Relaxed point defects in NbTe2I2 (P-1)

Each is one defect in a periodic cell, named by the atoms that it adds and removes. Nearby atoms may have rearranged, and its site needn't be the most stable one. Unless it was free, the lattice is the bulk crystal's, which may come from another functional.

One interstitial H atom (HI20Nb10Te20, charge +1), loosely relaxed in r2SCAN+rVV10:
51
Lattice="-8.0835 4.7841 -7.1285 -10.1509 1.5505 7.2518 0.0058 12.6872 0.36" pbc="T T T"
Nb -8.053 6.449 -7.003
Nb -8.059 15.879 -6.79
I -9.41 8.572 -5.371
I -9.434 13.704 -5.253
H -8.312 6.37 -5.218
Te -8.026 4.489 -4.701
Te -10.975 6.418 -2.274
Te -3.714 6.421 -2.256
Te -14.629 12.752 -2.099
Te -7.33 12.75 -2.065
I -5.901 3.712 -1.575
I -2.298 2.694 -1.53
I -13.249 9.034 -1.431
I -5.949 9.058 -1.412
I -9.573 10.08 -1.397
I -2.262 10.086 -1.376
I -9.584 15.387 -1.266
I -13.211 16.421 -1.24
Te -16.051 6.4 -0.804
Te -8.747 6.37 -0.816
Te -1.482 6.384 -0.814
Te -12.386 12.7 -0.667
Te -5.103 12.708 -0.611
Nb -10.924 4.799 0.083
Nb -3.663 4.83 0.11
Nb -10.925 7.89 0.176
Nb -3.658 7.9 0.189
Nb -14.549 11.14 0.266
Nb -7.284 11.141 0.294
Nb -14.547 14.228 0.345
Nb -7.276 14.238 0.373
Te -13.1 6.317 1.08
Te -5.844 6.344 1.096
Te -16.724 12.666 1.255
Te -9.459 12.673 1.268
Te -2.179 12.694 1.326
I -4.99 2.629 1.697
I -8.628 3.636 1.712
I -15.931 8.967 1.885
I -8.651 8.968 1.875
I -12.251 9.992 1.87
I -4.967 10 1.905
I -12.274 15.302 2.026
I -15.876 16.34 2.052
Te -10.872 6.27 2.532
Te -3.622 6.3 2.559
Te -14.494 12.625 2.704
Te -7.236 12.634 2.733
Te -10.25 14.317 5.324
I -8.781 5.297 5.723
I -8.805 10.605 5.887

One interstitial H atom (HI20Nb10Te20, charge -1), loosely relaxed in r2SCAN+rVV10:
51
Lattice="-8.0835 4.7841 -7.1285 -10.1509 1.5505 7.2518 0.0058 12.6872 0.36" pbc="T T T"
I -9.382 8.448 -5.407
I -9.416 13.725 -5.237
Te -8.015 4.722 -4.732
Te -10.985 6.394 -2.251
Te -3.681 6.417 -2.257
Te -14.62 12.742 -2.048
Te -7.366 12.744 -2.04
I -2.294 2.684 -1.588
I -5.923 3.723 -1.584
I -13.23 9.032 -1.431
I -5.953 9.058 -1.42
I -9.563 10.002 -1.433
I -2.253 10.081 -1.378
I -9.59 15.44 -1.271
I -13.196 16.397 -1.179
Te -16.025 6.355 -0.817
Te -8.75 6.362 -0.804
Te -1.45 6.374 -0.801
Te -12.264 12.702 -0.651
Te -5.158 12.709 -0.544
Nb -10.917 4.79 0.113
Nb -3.634 4.808 0.098
Nb -18.208 7.875 0.159
Nb -10.927 7.878 0.187
Nb -3.638 7.888 0.188
Nb -14.499 11.146 0.274
Nb -7.357 11.168 0.333
Nb -14.5 14.205 0.371
Nb -7.361 14.203 0.408
Nb -18.195 17.471 0.445
Te -13.104 6.306 1.1
Te -5.813 6.323 1.073
Te -9.612 12.665 1.205
Te -16.685 12.648 1.281
Te -2.153 12.658 1.296
I -4.982 2.709 1.677
I -8.619 3.651 1.744
I -8.653 8.948 1.895
I -15.924 8.951 1.858
I -4.96 9.913 1.891
I -12.242 9.958 1.891
I -12.272 15.314 2.079
I -15.887 16.322 2.074
Te -10.873 6.275 2.548
Te -3.597 6.276 2.546
Te -14.45 12.604 2.727
Te -7.036 12.636 2.781
H -5.314 12.652 2.955
Te -10.152 14.287 5.205
I -8.764 5.276 5.724
I -8.778 10.585 5.902

One interstitial H atom (HI20Nb10Te20, atomic moments summing to 0.6 μB), loosely relaxed in r2SCAN+rVV10:
51
Lattice="-8.0835 4.7841 -7.1285 -10.1509 1.5505 7.2518 0.0058 12.6872 0.36" pbc="T T T"
Nb -8.122 6.415 -7.029
Nb -8.113 15.93 -6.779
I -9.41 8.552 -5.374
H -8.438 6.263 -5.205
I -9.429 13.717 -5.247
Te -7.95 4.544 -4.693
Te -10.969 6.412 -2.278
Te -3.704 6.421 -2.257
Te -14.633 12.752 -2.09
Te -7.335 12.753 -2.042
I -5.902 3.723 -1.561
I -2.31 2.719 -1.547
I -13.248 9.036 -1.432
I -5.947 9.062 -1.42
I -9.565 10.082 -1.39
I -2.263 10.052 -1.389
I -9.581 15.374 -1.238
I -13.206 16.419 -1.232
Te -16.101 6.404 -0.816
Te -8.737 6.372 -0.829
Te -1.474 6.397 -0.81
Te -12.392 12.706 -0.651
Te -5.001 12.72 -0.617
Nb -10.907 4.799 0.084
Nb -3.652 4.836 0.113
Nb -10.915 7.888 0.171
Nb -3.653 7.903 0.189
Nb -14.562 11.142 0.271
Nb -7.227 11.162 0.293
Nb -14.563 14.229 0.351
Nb -7.226 14.227 0.377
Te -13.094 6.314 1.068
Te -5.837 6.344 1.093
Te -16.733 12.666 1.264
Te -9.408 12.674 1.296
Te -2.303 12.661 1.283
I -4.984 2.662 1.711
I -8.608 3.647 1.718
I -15.95 8.964 1.867
I -8.637 8.97 1.871
I -12.248 9.991 1.87
I -4.96 9.975 1.907
I -12.266 15.294 2.025
I -15.88 16.334 2.041
Te -10.867 6.275 2.526
Te -3.616 6.307 2.56
Te -14.503 12.626 2.711
Te -7.172 12.632 2.744
Te -10.29 14.323 5.292
I -8.791 5.296 5.72
I -8.814 10.614 5.885
